Relaxed structures from a DFT study of trifluoroacetylacetone (enol) adsorbed on bare NiSi(010), in the setting Pnma, whose b is the shortest axis

They can include metastable forms and reference structures, such as a clean host or a free molecule. Learned potentials proposed many of the starting structures, and made any amorphous part.

A slab (C5F3H5Ni40O2Si40), relaxed in r2SCAN+rVV10 with the first 32 atoms held:
95
Lattice="10.1792 0 0 0 11.0949 0 0 0 28" pbc="T T F"
Si 4.181 0.468 5
Si 9.271 0.468 5
Si 1.636 2.305 5
Si 6.726 2.305 5
Ni 5.048 3.819 5
Ni 10.138 3.819 5
Ni 2.503 4.502 5
Ni 7.593 4.502 5
Si 4.181 6.016 5
Si 9.271 6.016 5
Si 1.636 7.853 5
Si 6.726 7.853 5
Ni 5.048 9.367 5
Ni 10.138 9.367 5
Ni 2.503 10.049 5
Ni 7.593 10.049 5
Ni 2.586 1.046 6.674
Ni 7.676 1.046 6.674
Ni 0.041 1.728 6.674
Ni 5.131 1.728 6.674
Si 3.453 3.242 6.674
Si 8.543 3.242 6.674
Si 0.908 5.079 6.674
Si 5.998 5.079 6.674
Ni 2.586 6.593 6.674
Ni 7.676 6.593 6.674
Ni 0.041 7.276 6.674
Ni 5.131 7.276 6.674
Si 3.453 8.79 6.674
Si 8.543 8.79 6.674
Si 0.908 10.627 6.674
Si 5.998 10.627 6.674
Si 9.28 5.85 8.191
Si 4.155 5.857 8.214
Si 1.653 8.008 8.211
Si 6.708 8.012 8.191
Ni 10.135 3.73 8.349
Ni 7.563 4.415 8.347
Si 9.264 0.533 8.374
Si 4.184 0.577 8.446
Si 1.643 2.203 8.411
Si 6.711 2.231 8.393
Ni 5.027 3.725 8.377
Ni 2.467 4.382 8.434
Ni 5.009 9.459 8.353
Ni 10.113 9.46 8.375
Ni 2.49 10.149 8.38
Ni 7.57 10.136 8.361
Ni 7.671 6.61 9.603
Ni 0.045 7.266 9.628
Ni 2.566 6.605 9.7
Ni 5.115 7.248 9.662
Si 5.975 5.142 9.909
Si 3.421 8.717 9.925
Si 8.503 8.691 9.893
Si 0.812 5.147 9.985
Ni 7.666 1.085 10.124
Ni 0.011 1.68 10.126
Si 8.628 3.349 10.13
Si 3.546 3.243 10.202
Si 0.902 10.584 10.192
Si 6.049 10.558 10.151
Ni 2.557 1.074 10.251
Ni 5.161 1.65 10.305
Ni 2.486 4.798 11.442
Ni 7.571 4.943 11.466
Ni 5.027 8.976 11.493
Ni 10.055 8.991 11.499
Si 9.099 0.09 11.621
Si 1.517 2.694 11.593
Ni 5.109 4.05 11.611
Si 4.291 6.254 11.57
Si 9.316 6.473 11.565
Si 6.754 7.39 11.584
Si 1.715 7.565 11.589
Ni 7.491 9.616 11.592
Ni 2.435 9.755 11.589
Si 4.165 0.04 11.659
Si 6.94 2.624 11.744
Ni 10.025 4.216 11.833
O 9.11 0.977 13.087
C 8.256 2.124 13.275
H 0.403 1.483 13.367
O 1.103 2.219 13.392
C 9.098 3.349 13.528
C 0.307 3.424 13.667
H 8.556 4.153 14.015
H 2.035 4.55 14.237
F 6.702 0.694 14.34
C 7.449 1.794 14.527
C 1.027 4.34 14.598
H 0.488 5.283 14.684
F 6.617 2.805 14.844
F 8.229 1.57 15.601
H 1.096 3.873 15.587

The free adsorbate (C5F3H5O2), relaxed in r2SCAN+rVV10:
15
C5F3H5O2
C 1.873 1.742 0.065
C 1.143 0.469 -0.147
O 1.874 -0.512 -0.616
C -0.2 0.295 0.119
C -0.775 -0.974 -0.121
O -0.16 -1.959 -0.564
C -2.263 -1.198 0.203
F -2.903 -0.053 0.499
F -2.892 -1.764 -0.83
F -2.382 -2.015 1.261
H 2.311 2.071 -0.879
H 1.219 2.518 0.454
H 2.7 1.576 0.758
H -0.79 1.111 0.502
H 1.246 -1.308 -0.706

A slab (C5F3H5Ni40O2Si40), relaxed in rev-vdW-DF2 with the first 32 atoms held:
95
Lattice="10.2708 0 0 0 11.1947 0 0 0 28.252" pbc="T T F"
Si 4.219 0.472 5.045
Si 9.354 0.472 5.045
Si 1.651 2.326 5.045
Si 6.787 2.326 5.045
Ni 5.093 3.853 5.045
Ni 10.229 3.853 5.045
Ni 2.526 4.543 5.045
Ni 7.661 4.543 5.045
Si 4.219 6.07 5.045
Si 9.354 6.07 5.045
Si 1.651 7.924 5.045
Si 6.787 7.924 5.045
Ni 5.093 9.451 5.045
Ni 10.229 9.451 5.045
Ni 2.526 10.139 5.045
Ni 7.661 10.139 5.045
Ni 2.609 1.055 6.734
Ni 7.745 1.055 6.734
Ni 0.041 1.744 6.734
Ni 5.177 1.744 6.734
Si 3.484 3.271 6.734
Si 8.62 3.271 6.734
Si 0.916 5.125 6.734
Si 6.052 5.125 6.734
Ni 2.609 6.652 6.734
Ni 7.745 6.652 6.734
Ni 0.041 7.341 6.734
Ni 5.177 7.341 6.734
Si 3.484 8.869 6.734
Si 8.62 8.869 6.734
Si 0.916 10.723 6.734
Si 6.052 10.723 6.734
Si 9.355 5.933 8.288
Si 4.173 5.95 8.315
Si 1.666 8.041 8.316
Si 6.752 8.052 8.287
Si 9.337 0.529 8.44
Ni 5.073 3.777 8.429
Ni 10.225 3.78 8.418
Ni 7.636 4.464 8.416
Ni 5.054 9.53 8.42
Ni 10.21 9.531 8.44
Ni 2.513 10.219 8.438
Ni 7.636 10.213 8.425
Si 4.207 0.569 8.506
Si 1.642 2.235 8.477
Si 6.76 2.261 8.457
Ni 2.489 4.44 8.501
Ni 7.734 6.671 9.742
Ni 0.046 7.333 9.773
Ni 5.155 7.311 9.82
Ni 2.591 6.671 9.887
Si 6.034 5.171 9.992
Si 3.465 8.819 10.027
Si 8.585 8.777 9.973
Si 0.836 5.182 10.084
Ni 7.735 1.095 10.192
Ni 0.008 1.693 10.203
Si 3.588 3.256 10.237
Si 8.706 3.371 10.203
Si 0.922 10.681 10.244
Si 6.098 10.668 10.206
Ni 2.585 1.079 10.306
Ni 5.216 1.667 10.355
Ni 2.517 4.74 11.537
Ni 7.635 4.933 11.563
Ni 10.134 9.144 11.596
Ni 5.078 9.153 11.597
Si 9.176 0.118 11.701
Si 1.536 2.66 11.691
Ni 5.163 4.021 11.69
Si 4.324 6.202 11.691
Si 9.39 6.457 11.686
Si 6.79 7.52 11.71
Si 1.708 7.745 11.722
Ni 7.555 9.74 11.668
Ni 2.468 9.915 11.684
Si 4.211 0.115 11.778
Si 7.006 2.614 11.84
Ni 10.118 4.202 11.923
O 9.167 0.974 13.203
C 8.32 2.129 13.39
H 0.365 1.464 13.498
O 1.081 2.202 13.531
C 9.168 3.355 13.63
C 0.291 3.417 13.783
H 8.624 4.174 14.109
H 2.029 4.551 14.357
F 6.734 0.712 14.468
C 7.5 1.814 14.647
C 1.008 4.346 14.712
H 0.469 5.299 14.787
F 6.672 2.846 14.956
F 8.28 1.588 15.736
H 1.07 3.887 15.714

A slab (C5F3H5Ni40O2Si40), relaxed in vdW-DF2 with the first 32 atoms held:
95
Lattice="10.5823 0 0 0 11.5342 0 0 0 29.1088" pbc="T T F"
Si 4.347 0.486 5.198
Si 9.638 0.486 5.198
Si 1.701 2.396 5.198
Si 6.992 2.396 5.198
Ni 5.248 3.97 5.198
Ni 10.54 3.97 5.198
Ni 2.602 4.68 5.198
Ni 7.894 4.68 5.198
Si 4.347 6.254 5.198
Si 9.638 6.254 5.198
Si 1.701 8.164 5.198
Si 6.992 8.164 5.198
Ni 5.248 9.738 5.198
Ni 10.54 9.738 5.198
Ni 2.602 10.447 5.198
Ni 7.894 10.447 5.198
Ni 2.688 1.087 6.938
Ni 7.98 1.087 6.938
Ni 0.043 1.796 6.938
Ni 5.334 1.796 6.938
Si 3.59 3.37 6.938
Si 8.881 3.37 6.938
Si 0.944 5.28 6.938
Si 6.236 5.28 6.938
Ni 2.688 6.854 6.938
Ni 7.98 6.854 6.938
Ni 0.043 7.564 6.938
Ni 5.334 7.564 6.938
Si 3.59 9.138 6.938
Si 8.881 9.138 6.938
Si 0.944 11.048 6.938
Si 6.236 11.048 6.938
Si 4.29 6.208 8.611
Si 9.614 6.195 8.614
Si 1.684 8.212 8.632
Si 6.95 8.222 8.602
Ni 2.615 10.449 8.648
Si 4.334 0.508 8.689
Si 9.606 0.489 8.661
Si 1.666 2.398 8.658
Si 6.955 2.388 8.669
Ni 5.247 3.968 8.661
Ni 10.551 3.982 8.662
Ni 2.603 4.625 8.676
Ni 7.895 4.622 8.684
Ni 5.239 9.788 8.655
Ni 10.549 9.796 8.7
Ni 7.896 10.445 8.654
Ni 7.935 6.894 10.246
Si 6.198 5.353 10.323
Ni 0.026 7.53 10.291
Ni 5.275 7.522 10.273
Si 8.869 9.037 10.316
Ni 2.677 1.149 10.409
Ni 7.958 1.126 10.433
Ni 0.016 1.734 10.437
Si 3.671 3.33 10.44
Si 8.914 3.308 10.42
Si 0.97 5.336 10.385
Ni 2.66 6.912 10.359
Si 3.576 9.093 10.357
Si 0.994 11.107 10.425
Si 6.252 11.079 10.402
Ni 5.342 1.718 10.535
Ni 7.861 4.78 11.771
Ni 10.472 9.735 11.835
Ni 5.306 4.026 11.942
Ni 10.498 4.075 11.94
Ni 2.633 4.716 11.897
Ni 5.213 9.684 11.87
Ni 7.794 10.235 11.869
Ni 2.562 10.372 11.941
Si 1.684 2.612 12.008
Si 9.616 6.239 12.002
Si 4.307 0.292 12.095
Si 9.453 0.28 12.07
Si 4.415 6.179 12.079
Si 6.906 8.094 12.069
Si 1.645 8.242 12.068
Si 7.134 2.577 12.182
O 9.207 0.977 13.607
C 8.198 2.002 13.891
F 6.641 0.22 14.447
C 8.863 3.229 14.469
H 8.256 4.125 14.497
H 10.545 1.453 14.828
C 7.247 1.366 14.927
C 10.075 3.295 15.089
O 0.358 2.246 15.247
F 6.24 2.243 15.264
H 1.023 4.783 15.287
H 9.957 5.4 15.536
C 0.039 4.554 15.706
F 7.882 1.008 16.09
H 0.168 4.409 16.782
